Relaxed surfaces of Cs3BiS4 (Pnma)

Miller indices refer to the conventional cell with roughly a = 10.2 Å, b = 12.0 Å, c = 10.2 Å. A slab's termination, or an adsorbate's site, needn't be the most stable one. Unless it was free, the lattice is the bulk crystal's, which may come from another functional.

A (021) slab (12 Bi, 36 Cs and 48 S atoms), relaxed in r2SCAN with the first 44 atoms held:
96
Lattice="10.0597 0 0 0 23.8238 0 0 0 31.7691" pbc="T T F"
S 0.075 18.63 12.48
S 8.531 23.042 12.641
Cs 4.492 13.967 12.65
S 1.528 11.802 13.022
Cs 9.522 14.844 13.148
S 3.076 8.172 13.307
S 8.105 8.242 13.346
Cs 4.492 1.57 13.504
S 6.558 4.612 13.63
Cs 9.522 2.447 14.002
S 3.501 17.196 14.012
Cs 1.478 21.646 14.194
S 5.105 21.608 14.172
Bi 2.743 10.284 14.507
Bi 7.317 22.544 14.704
S 4.955 11.22 15.038
Cs 8.582 11.182 15.017
Cs 0.538 6.558 15.209
S 6.558 15.633 15.199
S 3.501 4.392 15.581
Cs 5.567 7.434 15.707
S 1.954 0.763 15.865
S 6.984 0.832 15.904
Cs 0.538 17.984 16.062
S 8.531 21.027 16.188
S 1.528 9.786 16.57
Cs 5.567 18.861 16.561
S 9.985 14.198 16.731
Cs 3.552 14.237 16.752
Bi 2.287 2.875 17.065
Bi 7.773 15.135 17.263
S 0.075 3.811 17.597
Cs 6.507 3.772 17.575
S 8.531 8.223 17.758
Cs 4.492 22.972 17.767
S 1.528 20.806 18.139
Cs 9.522 0.025 18.265
S 3.076 17.177 18.423
S 8.105 17.246 18.463
Cs 4.492 10.575 18.621
S 6.558 13.617 18.747
S 3.501 2.377 19.128
Cs 9.522 11.451 19.119
S 5.105 6.789 19.289
S 3.257 22.158 8.138
Cs 4.494 16.201 8.46
Bi 2.918 0.938 9.11
S 5.38 19.598 9.107
S 4.938 12.71 9.287
Cs 9.379 17.43 9.287
S 3.5 20.418 9.265
S 5.199 7.038 9.418
Bi 7.336 13.44 9.401
Cs 1.584 12.675 9.64
S 7.047 6.314 9.682
S 5.018 1.905 9.979
Cs 8.355 2.598 10.035
Cs 0.317 21.422 10.216
S 1.917 15.777 10.633
S 7.02 15.627 10.672
Cs 5.58 22.464 10.852
Cs 0.437 8.969 11.055
S 8.467 12.009 11.134
S 1.608 0.606 11.189
Cs 5.65 9.986 11.358
Cs 3.539 4.969 11.624
S 0.023 5.18 11.723
Bi 2.456 17.938 11.871
Bi 7.845 6.111 12.177
Cs 6.579 18.373 12.672
Cs 1.549 7.046 19.097
Bi 2.816 19.308 19.592
Bi 7.486 7.481 19.898
S 5.053 20.239 20.046
Cs 8.569 20.449 20.146
Cs 0.62 15.433 20.411
S 6.638 0.989 20.58
S 3.438 13.41 20.635
Cs 5.467 16.45 20.714
Cs 0.55 2.955 20.917
S 6.946 9.642 21.136
S 1.99 9.792 21.097
Cs 5.347 3.997 21.553
Cs 3.326 22.82 21.734
S 10.047 23.514 21.791
Cs 6.614 12.744 22.129
S 2.017 19.105 22.087
Bi 2.306 11.979 22.369
S 0.169 18.38 22.351
S 8.53 5.001 22.504
Cs 4.349 7.989 22.482
S 9.968 12.708 22.482
Bi 7.948 0.657 22.659
S 0.351 5.82 22.662
Cs 9.523 9.217 23.309
S 8.287 3.261 23.632

A (021) slab (12 Bi, 36 Cs and 48 S atoms), relaxed in r2SCAN with the first 66 atoms held:
96
Lattice="10.0597 0 0 0 23.8238 0 0 0 35.6584" pbc="T T F"
Bi 2.743 1.28 12.614
Bi 7.317 13.54 12.812
S 4.955 2.216 13.146
Cs 8.582 2.177 13.124
S 6.558 6.628 13.307
Cs 0.538 21.377 13.316
S 3.501 19.211 13.688
Cs 5.567 22.254 13.814
S 1.954 15.582 13.972
S 6.984 15.651 14.012
Cs 0.538 8.98 14.17
S 8.531 12.022 14.296
S 1.528 0.782 14.677
Cs 5.567 9.856 14.668
S 9.985 5.194 14.838
Cs 3.552 5.232 14.86
Bi 2.287 17.694 15.172
Bi 7.773 6.13 15.37
S 0.075 18.63 15.704
Cs 6.507 18.592 15.682
Cs 4.492 13.967 15.874
S 8.531 23.042 15.865
S 1.528 11.802 16.246
Cs 9.522 14.844 16.372
S 3.076 8.172 16.53
S 8.105 8.242 16.57
Cs 4.492 1.57 16.728
S 6.558 4.612 16.854
Cs 9.522 2.447 17.226
S 3.501 17.196 17.235
Cs 1.478 21.646 17.418
S 5.105 21.608 17.396
Bi 2.743 10.284 17.73
Bi 7.317 22.544 17.928
Cs 8.582 11.182 18.24
S 4.955 11.22 18.262
Cs 0.538 6.558 18.432
S 6.558 15.633 18.423
S 3.501 4.392 18.805
Cs 5.567 7.434 18.93
S 1.954 0.763 19.089
S 6.984 0.832 19.128
Cs 0.538 17.984 19.286
S 8.531 21.027 19.412
S 1.528 9.786 19.794
Cs 5.567 18.861 19.784
Cs 3.552 14.237 19.976
S 9.985 14.198 19.954
Bi 2.287 2.875 20.289
Bi 7.773 15.135 20.486
S 0.075 3.811 20.821
Cs 6.507 3.772 20.799
S 8.531 8.223 20.981
Cs 4.492 22.972 20.991
S 1.528 20.806 21.363
Cs 9.522 0.025 21.489
S 3.076 17.177 21.647
S 8.105 17.246 21.686
Cs 4.492 10.575 21.845
S 6.558 13.617 21.97
Cs 9.522 11.451 22.343
S 3.501 2.377 22.352
Cs 1.478 6.827 22.534
S 5.105 6.789 22.513
Bi 2.743 19.289 22.847
Bi 7.317 7.725 23.045
S 6.361 21.522 8.334
Cs 0.563 23.671 9.153
Cs 5.552 0.954 9.757
S 10.015 20.159 9.822
Cs 3.59 20.047 9.978
Bi 7.742 20.985 10.254
S 8.616 14.027 10.826
S 1.483 2.651 11.065
S 3.123 22.972 11.388
S 8.094 23.129 11.438
Cs 4.633 16.297 11.704
S 6.567 19.47 11.801
Cs 9.394 17.28 12.022
Cs 1.412 12.713 12.441
S 5.018 12.746 12.426
S 5.041 20.082 23.233
Cs 8.648 20.116 23.217
Cs 0.665 15.549 23.636
S 3.492 13.359 23.857
Cs 5.427 16.532 23.954
S 1.965 9.699 24.221
S 6.937 9.856 24.27
S 8.577 6.354 24.593
S 1.444 18.802 24.832
Bi 2.317 11.843 25.405
Cs 6.47 12.781 25.681
S 0.045 12.67 25.837
Cs 4.508 8.05 25.902
Cs 9.497 9.158 26.505
S 3.699 11.307 27.325
